Relaxed structures from a DFT study of the reaction O-AlMe2* + N2O → O-AlMe(OMe)* + N2 (oxidant's insertion; following O-H* + AlMe3 → O-AlMe2* + CH4; the grafted Al is bonded to one O and one OH of the surface) on α-cristobalite SiO2(101) with 4.9 single silanols per nm²

They can include metastable forms and reference structures, such as a clean host or a free molecule. Learned potentials proposed many of the starting structures, and made any amorphous part.

A slab (AlC2H21O65Si32), relaxed in r2SCAN+rVV10 with the first 40 atoms held:
121
Lattice="12.8567 0 0 -2.0524 12.6918 0 0 0 25" pbc="T T F"
H 7.08 2.814 6
H 3.353 5.987 6
H -0.375 9.16 6
H 8.755 12.333 6
H 1.73 0.184 6.474
H 10.859 3.357 6.474
H 7.132 6.53 6.474
H 3.405 9.703 6.474
O 5.86 1.102 7.332
O 2.133 4.275 7.332
O 11.262 7.448 7.332
O 7.535 10.621 7.332
Si 6.589 2.542 7.355
Si 2.862 5.715 7.355
Si -0.866 8.888 7.355
Si 8.264 12.061 7.355
Si 2.254 0.294 7.843
O 9.266 0.518 7.774
Si 11.383 3.467 7.843
O 5.539 3.691 7.774
Si 7.656 6.64 7.843
O 1.812 6.864 7.774
Si 3.929 9.813 7.843
O 10.942 10.037 7.774
O 0 2.816 7.898
O 9.129 5.989 7.898
O 5.402 9.162 7.898
O 1.675 12.335 7.898
Si 5.232 0.017 8.345
O 2.383 1.84 8.29
Si 1.505 3.19 8.345
O 11.512 5.013 8.29
Si 10.634 6.363 8.345
O 7.785 8.186 8.29
Si 6.907 9.536 8.345
O 4.058 11.358 8.29
O 7.806 2.577 8.414
O 4.078 5.75 8.414
O 0.351 8.923 8.414
O 9.48 12.096 8.414
Si 9.107 1.719 8.855
O 10.407 2.676 8.865
Si 5.378 4.894 8.856
O 6.68 5.85 8.863
Si 1.65 8.063 8.85
O 2.952 9.021 8.863
Si 10.782 11.237 8.855
O -0.777 12.197 8.862
O 5.216 0.674 9.818
O 1.514 3.841 9.817
O 10.644 7.006 9.824
O 6.932 10.19 9.819
O 1.462 7.46 10.335
O 8.931 1.145 10.362
O 5.198 4.34 10.364
O 10.607 10.651 10.351
O 5.445 8.543 11.22
Si 4.518 0.479 11.259
O 0.037 2.218 11.257
Si 0.832 3.631 11.259
O 9.166 5.378 11.26
Si 9.964 6.789 11.265
Si 6.25 9.944 11.251
O 1.68 11.762 11.273
O 3.552 1.717 11.605
O -0.183 4.853 11.566
O 8.955 8.01 11.585
O 5.228 11.159 11.577
Si 9.4 1.38 11.898
Si 5.644 4.569 11.906
Si 1.919 7.726 11.866
Si 11.075 10.888 11.888
O 3.389 7.118 12.149
O 10.863 0.786 12.198
O 7.112 3.957 12.186
O 2.048 9.3 12.163
O -0.324 10.278 12.183
O -1.677 12.464 12.214
O 5.734 0.499 12.346
O 9.478 2.946 12.261
O 5.774 6.141 12.269
Si 12.425 1.154 12.396
O 1.983 3.677 12.388
Si 8.662 4.332 12.399
O 11.117 6.815 12.399
Si 4.931 7.511 12.371
O 7.392 9.979 12.394
Si 1.232 10.678 12.415
Si -0.405 5.959 12.732
Si 8.729 9.127 12.739
Si 4.989 12.328 12.652
O 8.331 0.576 12.837
Si 3.3 2.817 12.786
O 0.859 6.964 12.824
O 9.99 10.13 12.829
O 4.581 3.812 12.853
O 5.168 8.241 13.816
O 1.594 11.259 13.847
O -0.152 1.798 13.862
O 8.918 4.995 13.865
O -0.752 5.228 14.145
O 4.566 11.552 14.092
H 0.771 1.777 14.162
O 2.938 2.131 14.191
H 9.833 4.964 14.179
H 6.064 8.159 14.173
O 8.372 8.405 14.156
H 4.979 10.686 14.244
H -0.287 4.411 14.358
H 8.795 7.563 14.352
H 3.615 1.532 14.64
Al 2.812 11.645 15.008
H 6.281 2.043 15.187
O 4.74 0.661 15.303
C 5.705 1.483 15.933
H 3.445 9.412 16.077
H 6.403 0.895 16.539
C 3.143 10.396 16.453
H 5.207 2.2 16.59
H 2.243 10.233 17.051
H 3.924 10.73 17.142
